Relaxed crystal structures

Eu3Ni13B2 (P6/mmm), relaxed in r2SCAN:
{"group": "P6/mmm", "cell": {"a": 5.007, "c": 10.715}, "sites": [["Eu", "1a", 0, 0, 0], ["Eu", "2e", 0, 0, 0.3259], ["Ni", "3g", 0.5, 0, 0.5], ["Ni", "4h", "1/3", "2/3", 0.3194], ["Ni", "6i", 0.5, 0, 0.1321], ["B", "2c", "1/3", "2/3", 0]]}

U3Co13B2 (P6/mmm), relaxed in r2SCAN:
{"group": "P6/mmm", "cell": {"a": 4.87, "c": 10.892}, "sites": [["U", "1a", 0, 0, 0], ["U", "2e", 0, 0, 0.3154], ["Co", "3g", 0.5, 0, 0.5], ["Co", "4h", "1/3", "2/3", 0.317], ["Co", "6i", 0.5, 0, 0.1328], ["B", "2c", "1/3", "2/3", 0]]}

UCo3B2 (P6/mmm), relaxed in PBE:
{"group": "P6/mmm", "cell": {"a": 4.98, "c": 3}, "sites": [["U", "1a", 0, 0, 0], ["Co", "3g", 0.5, 0, 0.5], ["B", "2c", "1/3", "2/3", 0]]}

U5Co6B2 (P6/mmm), relaxed in r2SCAN:
{"group": "P6/mmm", "cell": {"a": 5.095, "c": 7.912}, "sites": [["U", "1a", 0, 0, 0], ["U", "2e", 0, 0, 0.3414], ["U", "2d", "1/3", "2/3", 0.5], ["Co", "6i", 0.5, 0, 0.1765], ["B", "2c", "1/3", "2/3", 0]]}

U6Co9B4 (P6/mmm), relaxed in r2SCAN:
{"group": "P6/mmm", "cell": {"a": 5.106, "c": 10.725}, "sites": [["U", "2e", 0, 0, 0.1302], ["U", "2e", 0, 0, 0.3827], ["U", "2d", "1/3", "2/3", 0.5], ["Co", "3f", 0.5, 0, 0], ["Co", "6i", 0.5, 0, 0.2601], ["B", "4h", "1/3", "2/3", 0.1341]]}

U4W2Co9B4 (P6/mmm), relaxed in r2SCAN:
{"group": "P6/mmm", "cell": {"a": 5.029, "c": 10.632}, "sites": [["U", "2e", 0, 0, 0.1229], ["W", "2e", 0, 0, 0.384], ["U", "2d", "1/3", "2/3", 0.5], ["Co", "3f", 0.5, 0, 0], ["Co", "6i", 0.5, 0, 0.2681], ["B", "4h", "1/3", "2/3", 0.1389]]}

U6Co6Ni3B4 (P6/mmm), relaxed in r2SCAN:
{"group": "P6/mmm", "cell": {"a": 5.145, "c": 10.733}, "sites": [["U", "2e", 0, 0, 0.1355], ["U", "2e", 0, 0, 0.3837], ["U", "2d", "1/3", "2/3", 0.5], ["Ni", "3f", 0.5, 0, 0], ["Co", "6i", 0.5, 0, 0.2601], ["B", "4h", "1/3", "2/3", 0.1363]]}

Ce2U4Co9B4 (P6/mmm), relaxed in r2SCAN:
{"group": "P6/mmm", "cell": {"a": 5.073, "c": 11.042}, "sites": [["Ce", "2e", 0, 0, 0.1352], ["U", "2e", 0, 0, 0.3902], ["U", "2d", "1/3", "2/3", 0.5], ["Co", "3f", 0.5, 0, 0], ["Co", "6i", 0.5, 0, 0.2619], ["B", "4h", "1/3", "2/3", 0.1341]]}

Ce2U4Co9B4 (P6/mmm), relaxed in r2SCAN:
{"group": "P6/mmm", "cell": {"a": 5.093, "c": 10.894}, "sites": [["U", "2e", 0, 0, 0.1461], ["U", "2e", 0, 0, 0.3857], ["Ce", "2d", "1/3", "2/3", 0.5], ["Co", "3f", 0.5, 0, 0], ["Co", "6i", 0.5, 0, 0.2572], ["B", "4h", "1/3", "2/3", 0.1325]]}

U3W2Co9B4 (P6/mmm), relaxed in r2SCAN:
{"group": "P6/mmm", "cell": {"a": 5.007, "c": 10.013}, "sites": [["U", "2e", 0, 0, 0.1585], ["U", "1b", 0, 0, 0.5], ["W", "2d", "1/3", "2/3", 0.5], ["Co", "3f", 0.5, 0, 0], ["Co", "6i", 0.5, 0, 0.2848], ["B", "4h", "1/3", "2/3", 0.1453]]}

U3Co9Ge2B4 (P6/mmm), relaxed in r2SCAN:
{"group": "P6/mmm", "cell": {"a": 5.163, "c": 9.218}, "sites": [["U", "2e", 0, 0, 0.1457], ["U", "1b", 0, 0, 0.5], ["Ge", "2d", "1/3", "2/3", 0.5], ["Co", "3f", 0.5, 0, 0], ["Co", "6i", 0.5, 0, 0.2955], ["B", "4h", "1/3", "2/3", 0.1516]]}

U5Co9B4 (P6/mmm), relaxed in r2SCAN:
{"group": "P6/mmm", "cell": {"a": 5.065, "c": 10.339}, "sites": [["U", "2e", 0, 0, 0.1535], ["U", "1b", 0, 0, 0.5], ["U", "2d", "1/3", "2/3", 0.5], ["Co", "3f", 0.5, 0, 0], ["Co", "6i", 0.5, 0, 0.2716], ["B", "4h", "1/3", "2/3", 0.139]]}

UCo3NiB (P6/mmm), relaxed in r2SCAN:
{"group": "P6/mmm", "cell": {"a": 4.923, "c": 6.795}, "sites": [["U", "1a", 0, 0, 0], ["U", "1b", 0, 0, 0.5], ["Ni", "2d", "1/3", "2/3", 0.5], ["Co", "6i", 0.5, 0, 0.2095], ["B", "2c", "1/3", "2/3", 0]]}

U3Co9Ni2B4 (P6/mmm), relaxed in r2SCAN:
{"group": "P6/mmm", "cell": {"a": 4.959, "c": 9.718}, "sites": [["U", "2e", 0, 0, 0.1622], ["U", "1b", 0, 0, 0.5], ["Ni", "2d", "1/3", "2/3", 0.5], ["Co", "3f", 0.5, 0, 0], ["Co", "6i", 0.5, 0, 0.2968], ["B", "4h", "1/3", "2/3", 0.1509]]}
